Relaxed crystal structures

MgNi3Ge2O8 (R-3m), relaxed in r2SCAN+U:
{"group": "R-3m", "cell": {"a": 5.822, "c": 14.288}, "sites": [["Mg", "3a", 0, 0, 0], ["Ni", "9d", 0.5, 0, 0.5], ["Ge", "6c", 0, 0, 0.3762], ["O", "6c", 0, 0, 0.2512], ["O", "18h", 0.1667, 0.8333, 0.0832]]}

Ni3Fe2GeO8 (R3m), relaxed in r2SCAN+U:
{"group": "R3m", "cell": {"a": 5.864, "c": 14.419}, "sites": [["Fe", "3a", 0, 0, 0], ["Ni", "9b", 0.4978, 0.5022, 0.5048], ["Ge", "3a", 0, 0, 0.3777], ["Fe", "3a", 0, 0, 0.6319], ["O", "3a", 0, 0, 0.2544], ["O", "3a", 0, 0, 0.7609], ["O", "9b", 0.1668, 0.8332, 0.086], ["O", "9b", 0.8415, 0.1585, 0.9217]]}

K2LiNi3O8 (Pm), relaxed in r2SCAN+U:
{"group": "Pm", "cell": {"a": 4.873, "b": 5.59, "c": 6.464, "beta": 103.38}, "sites": [["Li", "1a", 0.976, 0, 0.987], ["Ni", "1b", -0.0168, 0.5, -0.0098], ["Ni", "2c", 0.4869, 0.2489, -0.018], ["K", "1a", 0.1686, 0, 0.47], ["K", "1b", 0.7636, 0.5, 0.4766], ["O", "1a", 0.3882, 0, 0.1346], ["O", "1a", 0.5778, 0, 0.8216], ["O", "1b", 0.3614, 0.5, 0.1401], ["O", "1b", 0.6106, 0.5, 0.8334], ["O", "2c", 0.8551, 0.2625, 0.1414], ["O", "2c", 0.119, 0.281, 0.8182]]}

Na2LiNi3O8 (Pm), relaxed in r2SCAN+U:
{"group": "Pm", "cell": {"a": 4.841, "b": 5.547, "c": 5.772, "beta": 105.34}, "sites": [["Li", "1a", 0.976, 0, 0.006], ["Ni", "1b", 0.9932, 0.5, 0.0226], ["Ni", "2c", 0.4934, 0.249, 0.0088], ["Na", "1a", 0.1678, 0, 0.4951], ["Na", "1b", 0.7882, 0.5, 0.5022], ["O", "1a", 0.3936, 0, 0.1776], ["O", "1a", 0.5724, 0, 0.8251], ["O", "1b", 0.3812, 0.5, 0.1899], ["O", "1b", 0.6149, 0.5, 0.8411], ["O", "2c", 0.8703, 0.2606, 0.1928], ["O", "2c", 0.1168, 0.2806, 0.8242]]}

Li2Ni3RuO8 (C2/m), relaxed in r2SCAN+U:
{"group": "C2/m", "cell": {"a": 10.275, "b": 5.649, "c": 5.75, "beta": 123.54}, "sites": [["Li", "4i", 0.3658, 0, 0.6125], ["Ni", "2a", 0, 0, 0], ["Ni", "4e", 0.25, 0.25, 0], ["Ru", "2c", 0, 0, 0.5], ["O", "4i", 0.238, 0, 0.2001], ["O", "4i", 0.2278, 0, 0.7466], ["O", "8j", 0.0037, 0.226, 0.7588]]}

Na2LiNi3O8 (R-3m), relaxed in r2SCAN+U:
{"group": "R-3m", "cell": {"a": 5.574, "c": 16.443}, "sites": [["Na", "6c", 0, 0, 0.162], ["Li", "3a", 0, 0, 0], ["Ni", "9e", 0.5, 0, 0], ["O", "6c", 0, 0, 0.3917], ["O", "18h", 0.1568, 0.8432, 0.7273]]}

Li2Ni3CoO8 (Cm), relaxed in r2SCAN+U:
{"group": "Cm", "cell": {"a": 10.044, "b": 5.571, "c": 5.572, "beta": 123.86}, "sites": [["Co", "2a", 0.378, 0, 0.63], ["Li", "2a", 0.5963, 0, 0.3261], ["Li", "2a", -0.0124, 0, 0.4754], ["Ni", "2a", -0.0124, 0, -0.0148], ["Ni", "4b", 0.2424, 0.2548, -0.0151], ["O", "2a", 0.2434, 0, 0.2165], ["O", "2a", 0.2369, 0, 0.7506], ["O", "4b", 0.014, 0.2368, 0.7709], ["O", "2a", 0.7379, 0, 0.7596], ["O", "2a", 0.7455, 0, 0.2076], ["O", "4b", 0.9601, 0.2323, 0.1889]]}

Li2Ni3RhO8 (C2/m), relaxed in r2SCAN+U:
{"group": "C2/m", "cell": {"a": 9.995, "b": 5.666, "c": 5.797, "beta": 123.62}, "sites": [["Li", "4i", 0.3654, 0, 0.615], ["Ni", "2a", 0, 0, 0], ["Ni", "4e", 0.25, 0.25, 0], ["Rh", "2c", 0, 0, 0.5], ["O", "4i", 0.2272, 0, 0.1957], ["O", "4i", 0.2334, 0, 0.761], ["O", "8j", 0.0032, 0.2233, 0.766]]}

Li2Ni3IrO8 (C2/m), relaxed in r2SCAN+U:
{"group": "C2/m", "cell": {"a": 9.899, "b": 5.841, "c": 6.028, "beta": 125.69}, "sites": [["Li", "4i", 0.3754, 0, 0.5995], ["Ni", "2a", 0, 0, 0], ["Ni", "4e", 0.25, 0.25, 0], ["Ir", "2c", 0, 0, 0.5], ["O", "4i", 0.2383, 0, 0.1888], ["O", "4i", 0.2356, 0, 0.7367], ["O", "8j", 0.0149, 0.2277, 0.7552]]}

Li2Ni3RuO8 (C2/m), relaxed in r2SCAN+U:
{"group": "C2/m", "cell": {"a": 9.788, "b": 5.868, "c": 5.932, "beta": 125.45}, "sites": [["Li", "4i", 0.3748, 0, 0.6079], ["Ni", "2a", 0, 0, 0], ["Ni", "4e", 0.25, 0.25, 0], ["Ru", "2c", 0, 0, 0.5], ["O", "4i", 0.2336, 0, 0.1916], ["O", "4i", 0.2383, 0, 0.7433], ["O", "8j", 0.015, 0.2284, 0.7574]]}

Na2Ni3RuO8 (C2/m), relaxed in r2SCAN+U:
{"group": "C2/m", "cell": {"a": 11.577, "b": 5.673, "c": 5.155, "beta": 105.29}, "sites": [["Ru", "2a", 0, 0, 0], ["Ni", "2b", 0, 0.5, 0], ["Ni", "4h", 0, 0.2557, 0.5], ["Na", "4i", 0.2472, 0, 0.7844], ["O", "4i", 0.5849, 0, 0.3938], ["O", "4i", 0.0842, 0, 0.3864], ["O", "8j", 0.0979, 0.2549, 0.9207]]}

Na2Ni3RuO8 (P-1), relaxed in r2SCAN+U:
{"group": "P-1", "cell": {"a": 5.106, "b": 5.713, "c": 6.384, "alpha": 114.23, "beta": 104.02, "gamma": 90.87}, "sites": [["Na", "2i", 0.2056, 0.2534, 0.5045], ["Ni", "1a", 0, 0, 0], ["Ni", "2i", 0.4975, 0.7535, 0.997], ["Ru", "1c", 0, 0.5, 0], ["O", "2i", 0.0766, 0.1523, 0.8076], ["O", "2i", 0.0914, 0.6397, 0.798], ["O", "2i", 0.3811, 0.0764, 0.1634], ["O", "2i", 0.3927, 0.5808, 0.1698]]}

Li2Ni3RuO8 (P-1), relaxed in r2SCAN+U:
{"group": "P-1", "cell": {"a": 5.75, "b": 5.782, "c": 5.952, "alpha": 59.26, "beta": 59.91, "gamma": 60.58}, "sites": [["Ru", "1a", 0, 0, 0], ["Ni", "1d", 0.5, 0, 0], ["Ni", "1c", 0, 0.5, 0], ["Ni", "1e", 0.5, 0.5, 0], ["Li", "1b", 0, 0, 0.5], ["Li", "1h", 0.5, 0.5, 0.5], ["O", "2i", 0.266, 0.2699, 0.1837], ["O", "2i", 0.7423, 0.2425, 0.2226], ["O", "2i", 0.7812, 0.7414, 0.2145], ["O", "2i", 0.2518, 0.7871, 0.2267]]}

Li2Ni3RuO8 (Pm), relaxed in r2SCAN+U:
{"group": "Pm", "cell": {"a": 4.949, "b": 2.873, "c": 9.389, "beta": 91.19}, "sites": [["Ru", "1a", 0.98, 0, 0.14], ["Ni", "1b", 0.0404, 0.5, 0.8499], ["Ni", "1a", 0.5566, 0, 0.6367], ["Ni", "1b", 0.502, 0.5, 0.3681], ["Li", "1a", 0.9689, 0, 0.4851], ["Li", "1a", 0.5627, 0, 0.926], ["O", "1a", 0.7417, 0, 0.2931], ["O", "1b", 0.385, 0.5, 0.729], ["O", "1a", 0.8332, 0, 0.7778], ["O", "1b", 0.2039, 0.5, 0.2175], ["O", "1a", 0.197, 0, 0.9611], ["O", "1b", 0.7713, 0.5, 0.0384], ["O", "1a", 0.3299, 0, 0.4757], ["O", "1b", 0.736, 0.5, 0.5455]]}
